Relaxed crystal structures

Hg8Cd7SnO16 (C2/m), relaxed in HSE06:
{"group": "C2/m", "cell": {"a": 12.122, "b": 13.828, "c": 7.919, "beta": 127.44}, "sites": [["Hg", "2a", 0, 0, 0], ["Hg", "2b", 0, 0.5, 0], ["Hg", "4g", 0, 0.2503, 0], ["Hg", "8j", 0.2371, 0.3785, 0.0069], ["Cd", "2c", 0, 0, 0.5], ["Cd", "4h", 0, 0.2486, 0.5], ["Cd", "8j", 0.2494, 0.1242, 0.4943], ["Sn", "2d", 0, 0.5, 0.5], ["O", "4i", 0.0851, 0, 0.3046], ["O", "4i", 0.3944, 0, 0.615], ["O", "8j", 0.0969, 0.2483, 0.3112], ["O", "8j", 0.1373, 0.383, 0.6948], ["O", "8j", 0.1567, 0.1266, 0.6818]]}

Hg8Cd7SbO16 (C2/m), relaxed in HSE06:
{"group": "C2/m", "cell": {"a": 12.137, "b": 13.785, "c": 7.993, "beta": 127.58}, "sites": [["Hg", "2a", 0, 0, 0], ["Hg", "2b", 0, 0.5, 0], ["Hg", "4g", 0, 0.2511, 0], ["Hg", "8j", 0.2337, 0.3806, 0.0061], ["Cd", "2c", 0, 0, 0.5], ["Cd", "4h", 0, 0.2486, 0.5], ["Cd", "8j", 0.2468, 0.125, 0.4954], ["Sb", "2d", 0, 0.5, 0.5], ["O", "4i", 0.087, 0, 0.306], ["O", "4i", 0.3954, 0, 0.6072], ["O", "8j", 0.0958, 0.2501, 0.3117], ["O", "8j", 0.13, 0.3888, 0.6919], ["O", "8j", 0.1574, 0.127, 0.683]]}

BiHg8Cd7O16 (C2/m), relaxed in HSE06:
{"group": "C2/m", "cell": {"a": 12.274, "b": 14.181, "c": 7.494, "beta": 123.24}, "sites": [["Bi", "2a", 0, 0, 0], ["Hg", "2c", 0, 0, 0.5], ["Hg", "2d", 0, 0.5, 0.5], ["Hg", "4h", 0, 0.2474, 0.5], ["Hg", "8j", 0.2475, 0.3746, 0.4966], ["Cd", "2b", 0, 0.5, 0], ["Cd", "4g", 0, 0.2525, 0], ["Cd", "8j", 0.2437, 0.3726, 0.9959], ["O", "4i", 0.1048, 0, 0.8145], ["O", "4i", 0.3929, 0, 0.1828], ["O", "8j", 0.1042, 0.2469, 0.8171], ["O", "8j", 0.1434, 0.375, 0.1818], ["O", "8j", 0.1466, 0.1247, 0.1858]]}

Hg8Cd7PtO16 (C2/m), relaxed in r2SCAN:
{"group": "C2/m", "cell": {"a": 12, "b": 13.624, "c": 8.406, "beta": 133.75}, "sites": [["Hg", "2a", 0, 0, 0], ["Hg", "2b", 0, 0.5, 0], ["Hg", "4g", 0, 0.2487, 0], ["Hg", "8j", 0.2325, 0.3818, 0.9949], ["Cd", "2c", 0, 0, 0.5], ["Cd", "4h", 0, 0.2503, 0.5], ["Cd", "8j", 0.2498, 0.1231, 0.5007], ["Pt", "2d", 0, 0.5, 0.5], ["O", "4i", 0.0611, 0, 0.2897], ["O", "4i", 0.4132, 0, 0.6336], ["O", "8j", 0.0766, 0.2475, 0.3012], ["O", "8j", 0.1526, 0.3895, 0.6898], ["O", "8j", 0.175, 0.1287, 0.6958]]}

YHg8Cd7O16 (C2/m), relaxed in HSE06:
{"group": "C2/m", "cell": {"a": 12.208, "b": 14.097, "c": 7.484, "beta": 123.23}, "sites": [["Y", "2a", 0, 0, 0], ["Hg", "2c", 0, 0, 0.5], ["Hg", "2d", 0, 0.5, 0.5], ["Hg", "4h", 0, 0.2478, 0.5], ["Hg", "8j", 0.2499, 0.3762, 0.4989], ["Cd", "2b", 0, 0.5, 0], ["Cd", "4g", 0, 0.2514, 0], ["Cd", "8j", 0.2462, 0.3736, 0.9975], ["O", "4i", 0.0982, 0, 0.815], ["O", "4i", 0.3925, 0, 0.1822], ["O", "8j", 0.1045, 0.2476, 0.8169], ["O", "8j", 0.1428, 0.1205, 0.1841], ["O", "8j", 0.1446, 0.3744, 0.1839]]}

MgHg8Cd7O16 (C2/m), relaxed in HSE06:
{"group": "C2/m", "cell": {"a": 12.071, "b": 13.937, "c": 7.343, "beta": 122.89}, "sites": [["Mg", "2a", 0, 0, 0], ["Hg", "2c", 0, 0, 0.5], ["Hg", "2d", 0, 0.5, 0.5], ["Hg", "4h", 0, 0.252, 0.5], ["Hg", "8j", 0.2443, 0.1214, 0.4925], ["Cd", "2b", 0, 0.5, 0], ["Cd", "4g", 0, 0.2483, 0], ["Cd", "8j", 0.2455, 0.1234, 0.9967], ["O", "4i", 0.0931, 0, 0.8177], ["O", "4i", 0.3934, 0, 0.182], ["O", "8j", 0.1073, 0.252, 0.8175], ["O", "8j", 0.1347, 0.1154, 0.175], ["O", "8j", 0.1471, 0.374, 0.1891]]}

Hg8Cd7NiO16 (C2/m), relaxed in HSE06:
{"group": "C2/m", "cell": {"a": 12.053, "b": 13.912, "c": 7.353, "beta": 123.13}, "sites": [["Hg", "2a", 0, 0, 0], ["Hg", "2b", 0, 0.5, 0], ["Hg", "4g", 0, 0.2474, 0], ["Hg", "8j", 0.2427, 0.3797, 0.9903], ["Cd", "2c", 0, 0, 0.5], ["Cd", "4h", 0, 0.2517, 0.5], ["Cd", "8j", 0.2448, 0.3768, 0.4959], ["Ni", "2d", 0, 0.5, 0.5], ["O", "4i", 0.106, 0, 0.3183], ["O", "4i", 0.4083, 0, 0.6815], ["O", "8j", 0.1069, 0.2475, 0.3178], ["O", "8j", 0.1335, 0.3858, 0.6719], ["O", "8j", 0.1485, 0.126, 0.6908]]}

Hg8Cd7PdO16 (C2/m), relaxed in HSE06:
{"group": "C2/m", "cell": {"a": 12.153, "b": 14.03, "c": 7.407, "beta": 123.5}, "sites": [["Hg", "2a", 0, 0, 0], ["Hg", "2b", 0, 0.5, 0], ["Hg", "4g", 0, 0.2489, 0], ["Hg", "8j", 0.2467, 0.3769, 0.9954], ["Cd", "2c", 0, 0, 0.5], ["Cd", "4h", 0, 0.25, 0.5], ["Cd", "8j", 0.2483, 0.3756, 0.4983], ["Pd", "2d", 0, 0.5, 0.5], ["O", "4i", 0.1053, 0, 0.3175], ["O", "4i", 0.3995, 0, 0.6819], ["O", "8j", 0.1056, 0.2489, 0.3172], ["O", "8j", 0.1405, 0.3785, 0.6777], ["O", "8j", 0.1468, 0.125, 0.6867]]}

Hg8Cd7PdO16 (C2/m), no spin, relaxed in HSE06:
{"group": "C2/m", "cell": {"a": 12.522, "b": 13.809, "c": 6.884, "beta": 119.71}, "sites": [["Hg", "2a", 0, 0, 0], ["Hg", "2b", 0, 0.5, 0], ["Hg", "4g", 0, 0.2475, 0], ["Hg", "8j", 0.2471, 0.3832, 0.9756], ["Cd", "2c", 0, 0, 0.5], ["Cd", "4h", 0, 0.2556, 0.5], ["Cd", "8j", 0.2531, 0.3762, 0.4752], ["Pd", "2d", 0, 0.5, 0.5], ["O", "4i", 0.1158, 0, 0.3234], ["O", "4i", 0.3262, 0, 0.7739], ["O", "8j", 0.1198, 0.2498, 0.3208], ["O", "8j", 0.125, 0.3921, 0.6491], ["O", "8j", 0.1253, 0.133, 0.7076]]}

Hg8Cd7RhO16 (C2/m), relaxed in HSE06:
{"group": "C2/m", "cell": {"a": 12.041, "b": 13.938, "c": 7.266, "beta": 121.67}, "sites": [["Hg", "2a", 0, 0, 0], ["Hg", "2b", 0, 0.5, 0], ["Hg", "4g", 0, 0.2477, 0], ["Hg", "8j", 0.2386, 0.3835, 0.9855], ["Cd", "2c", 0, 0, 0.5], ["Cd", "4h", 0, 0.2491, 0.5], ["Cd", "8j", 0.2476, 0.3757, 0.4954], ["Rh", "2d", 0, 0.5, 0.5], ["O", "4i", 0.111, 0, 0.3201], ["O", "4i", 0.4105, 0, 0.6759], ["O", "8j", 0.11, 0.2483, 0.3189], ["O", "8j", 0.1259, 0.3894, 0.6637], ["O", "8j", 0.1468, 0.1259, 0.6961]]}

Hg8Cd7TiO16 (C2/m), relaxed in HSE06:
{"group": "C2/m", "cell": {"a": 12.041, "b": 13.715, "c": 8.018, "beta": 128.96}, "sites": [["Hg", "2a", 0, 0, 0], ["Hg", "2b", 0, 0.5, 0], ["Hg", "4g", 0, 0.2499, 0], ["Hg", "8j", 0.2337, 0.38, 0.0024], ["Cd", "2c", 0, 0, 0.5], ["Cd", "4h", 0, 0.2505, 0.5], ["Cd", "8j", 0.2475, 0.3768, 0.5012], ["Ti", "2d", 0, 0.5, 0.5], ["O", "4i", 0.084, 0, 0.3044], ["O", "4i", 0.4047, 0, 0.6121], ["O", "8j", 0.0931, 0.248, 0.3099], ["O", "8j", 0.1382, 0.388, 0.6925], ["O", "8j", 0.1613, 0.1274, 0.6851]]}

Hg8Cd7PdO16 (C2/m), relaxed in PBEsol:
{"group": "C2/m", "cell": {"a": 12.013, "b": 13.611, "c": 8.117, "beta": 131.62}, "sites": [["Hg", "2a", 0, 0, 0], ["Hg", "2b", 0, 0.5, 0], ["Hg", "4g", 0, 0.2475, 0], ["Hg", "8j", 0.2386, 0.3812, 0.9876], ["Cd", "2c", 0, 0, 0.5], ["Cd", "4h", 0, 0.2496, 0.5], ["Cd", "8j", 0.2475, 0.3764, 0.494], ["Pd", "2d", 0, 0.5, 0.5], ["O", "4i", 0.081, 0, 0.3082], ["O", "4i", 0.4208, 0, 0.6904], ["O", "8j", 0.0837, 0.2479, 0.3095], ["O", "8j", 0.1505, 0.389, 0.6738], ["O", "8j", 0.1698, 0.1275, 0.699]]}
